Relaxed structures: Fd-3m Ca2Ta2O7(100) on I41/amd TiO2(112)

1 cell of Ca2Ta2O7(100) on 2 of TiO2(112), with [011] along [3-1-1]; the film is strained by +4.9% and +2.8% in the plane and −2.6% along its normal. The learned potential PET-MAD placed the film on the substrate, for up to three pairs of terminations. DFT then relaxed up to 6 Å on each side of the interface, with the rest of the substrate held and the rest of the film rigid, and the same atoms of each slab alone.

The interface (14 Ca, 113 O, 14 Ta and 32 Ti atoms), relaxed in r2SCAN+rVV10:
173
Lattice="5.3533 5.4594 0 -5.3533 5.4594 0 0 0 51.84" pbc="T T F"
O -0.078 2.22 6.531
O -1.263 4.95 6.532
O 4.09 4.95 6.532
O -0.078 7.679 6.531
Ti -0.217 3.733 7.517
Ti -1.125 6.464 7.518
Ti 4.228 6.464 7.518
Ti -0.217 9.193 7.517
O 0.067 0.151 8.511
O -1.406 2.88 8.512
O 0.067 5.61 8.511
O -1.406 8.339 8.512
O 1.334 3.515 8.774
O -2.674 6.245 8.773
O 2.679 6.245 8.773
O 1.334 8.975 8.774
Ti -3.934 5.182 9.797
Ti 1.419 5.182 9.797
Ti -2.759 7.912 9.8
Ti 2.595 7.912 9.8
O 1.326 1.464 10.765
O -2.665 4.193 10.767
O 2.688 4.193 10.767
O 1.326 6.923 10.765
O 0.023 4.851 11.149
O 0.023 10.311 11.149
O -1.363 2.121 11.15
O -1.363 7.58 11.15
Ti 0 1.102 12.111
Ti -1.338 3.832 12.111
Ti 0 6.561 12.111
Ti -1.338 9.291 12.111
O 0 2.831 13.084
O -1.338 5.561 13.084
O 4.015 5.561 13.084
O 0 8.291 13.084
O -2.677 3.52 13.472
O 2.677 3.52 13.472
O -4.015 6.25 13.472
O 1.338 6.25 13.472
Ti 1.338 2.519 14.444
Ti -2.677 5.249 14.444
Ti 2.677 5.249 14.444
Ti 1.338 7.979 14.444
O -4.015 4.249 15.417
O 1.338 4.249 15.417
O -2.677 6.979 15.417
O 2.677 6.978 15.417
O 0 2.208 15.804
O -1.338 4.937 15.804
O 4.015 4.937 15.804
O 0 7.667 15.804
Ti 0 3.937 16.777
Ti -1.338 6.667 16.777
Ti 4.015 6.667 16.777
Ti 0 9.396 16.777
O 0 0.207 17.75
O -1.338 2.937 17.75
O 0 5.666 17.75
O -1.338 8.396 17.75
O 1.338 3.625 18.137
O -2.677 6.355 18.137
O 2.677 6.355 18.137
O 1.338 9.084 18.137
Ti -4.015 5.354 19.11
Ti 1.338 5.354 19.11
Ti -2.677 8.084 19.11
Ti 2.677 8.084 19.11
O 1.3 1.611 20.048
O -2.663 4.349 20.097
O 2.669 4.351 20.09
O 1.306 7.084 20.054
O -1.343 2.298 20.447
O 0.016 5.016 20.484
O -1.354 7.755 20.486
O -0.003 10.446 20.454
Ti -0.093 1.274 21.426
Ti -1.282 4.034 21.426
Ti -1.318 9.501 21.4
Ti 0.012 6.734 21.488
O 4.005 5.72 22.428
O -0.032 2.931 22.458
O -1.28 5.683 22.511
O -0.076 8.448 22.499
O -4.008 6.342 22.642
O 1.405 6.458 22.683
O -2.599 3.607 22.754
O 2.718 3.664 22.785
Ti 1.424 8.281 23.623
Ti 1.474 2.768 23.702
Ti -2.855 5.538 23.711
Ti 2.548 5.382 23.867
O 1.219 4.288 24.616
O -3.99 4.349 24.679
O -2.828 7.025 24.714
O 2.028 7.117 24.964
O 3.713 5.352 25.272
Ta 2.907 6.575 26.685
Ca 0.253 9.674 26.758
O -2.576 2.92 27.413
O 1.65 5.663 27.525
O 4.44 6.034 27.691
O 1.201 2.54 27.809
O -0.674 8.292 28.015
O -3.694 5.21 28.424
Ta 0.463 1.375 28.918
Ca 2.886 3.815 28.964
Ta -2.479 3.868 29.134
Ca 0.242 6.665 29.189
O -0.977 2.638 29.626
O -1.615 5.284 30.154
O 5 5.232 30.326
O 1.663 8.5 30.255
O 1.673 1.879 30.366
O 1.659 5.225 30.374
O -1.012 7.931 30.96
Ca 0.323 3.867 31.562
Ta -2.316 6.639 31.581
Ca 2.993 6.56 31.599
Ta 0.289 9.433 31.555
O -3.688 5.215 32.245
O -1.011 2.509 32.834
O 2.312 2.48 32.84
O 4.338 4.54 32.832
O -1.006 5.862 32.828
O 1.016 7.947 32.833
O 1.663 5.217 33.42
Ca 0.364 1.172 34.089
Ca -2.314 3.901 34.114
Ta 2.93 3.933 34.069
Ta 0.252 6.657 34.136
O -1.014 7.946 34.78
O 1.665 3.132 35.369
O -3.689 5.237 35.368
O -0.365 5.211 35.361
O 3.692 5.214 35.37
O 1.663 7.27 35.367
O -1.011 2.485 35.956
Ca -2.394 6.636 36.645
Ta 3.07 6.66 36.603
Ca 0.28 9.368 36.626
Ta 0.395 3.926 36.669
O 1.665 5.215 37.313
O 1.016 2.487 37.9
O -1.015 4.54 37.9
O 4.347 5.862 37.896
O 2.313 7.939 37.907
O -1.011 7.968 37.901
O -3.69 5.217 38.488
Ta 0.272 1.21 39.164
Ca 3.029 3.918 39.165
Ta -2.329 3.986 39.165
Ca 0.35 6.591 39.197
O -1.018 2.468 39.782
O -1.663 5.312 40.291
O 1.666 1.941 40.368
O 1.734 5.26 40.439
O 1.739 8.512 40.54
O 4.98 5.336 40.646
O -0.942 8.119 41.043
Ta 0.528 9.393 41.636
Ca 3.141 6.706 41.666
Ta -2.383 6.847 41.684
Ca 0.626 3.86 41.908
O -3.569 5.242 42.296
O -0.893 5.859 42.667
O -1.213 2.892 42.809
O 2.367 2.499 42.934
O 0.52 8.578 43.416
O 1.803 5.819 43.456
Ta 0.271 6.662 43.89
Ca -2.098 4.346 43.976
O -0.512 5.91 45.319

The strained slab of Fd-3m Ca2Ta2O7(100) alone (14 Ca, 49 O and 14 Ta atoms), relaxed in r2SCAN+rVV10:
77
Lattice="5.3533 5.4594 0 -5.3533 5.4594 0 0 0 33.6" pbc="T T F"
O -1.526 1.955 6.736
Ca 0.374 9.367 8.422
Ta -1.383 2.103 8.462
O 0.555 2.172 9.089
O -1.257 4.045 9.086
O 4.238 5.768 9.29
O 2.186 7.887 9.273
O -0.835 8.162 9.509
O -3.767 5.123 10.006
Ta 0.348 1.078 10.602
Ta -2.35 3.881 10.602
Ca 3.12 3.904 10.668
Ca 0.37 6.746 10.653
O -1.069 2.422 11.284
O 1.694 1.843 11.784
O -1.614 5.245 11.777
O 1.639 5.22 11.806
O 1.631 8.525 11.85
O 4.908 5.154 11.856
O -1.023 7.917 12.474
Ca 0.289 3.869 13.059
Ta -2.298 6.634 13.091
Ca 2.983 6.616 13.075
Ta 0.382 9.351 13.124
O -3.693 5.196 13.775
O -1.016 2.49 14.364
O 2.308 2.462 14.37
O 4.334 4.521 14.362
O -1.01 5.843 14.358
O 1.012 7.928 14.363
O 1.659 5.198 14.951
Ca 0.36 1.154 15.62
Ca -2.319 3.883 15.644
Ta 2.925 3.914 15.599
Ta 0.247 6.639 15.666
O -1.018 7.927 16.31
O 1.661 3.114 16.899
O -3.693 5.219 16.898
O -0.369 5.192 16.892
O 3.688 5.196 16.9
O 1.658 7.252 16.897
O -1.015 2.466 17.486
Ta 3.065 6.642 18.134
Ta 0.391 3.908 18.199
Ca -2.398 6.618 18.176
Ca 0.276 9.35 18.156
O 1.66 5.196 18.843
O 1.012 2.469 19.431
O -1.019 4.521 19.43
O 4.343 5.843 19.426
O -1.016 7.949 19.432
O 2.308 7.921 19.438
O -3.694 5.198 20.018
Ta 0.268 1.191 20.695
Ca 3.024 3.899 20.695
Ta -2.333 3.967 20.695
Ca 0.346 6.572 20.727
O -1.023 2.449 21.312
O -1.667 5.293 21.821
O 1.661 1.923 21.898
O 1.73 5.242 21.969
O 1.734 8.493 22.071
O 4.975 5.317 22.177
O -0.946 8.101 22.573
Ca 3.137 6.688 23.197
Ta -2.388 6.829 23.214
Ta 0.523 9.375 23.167
Ca 0.622 3.841 23.438
O -3.573 5.223 23.826
O -0.898 5.84 24.197
O -1.217 2.873 24.34
O 2.362 2.48 24.465
O 0.516 8.559 24.947
O 1.799 5.8 24.986
Ta 0.266 6.644 25.42
Ca -2.103 4.328 25.507
O -0.517 5.891 26.849
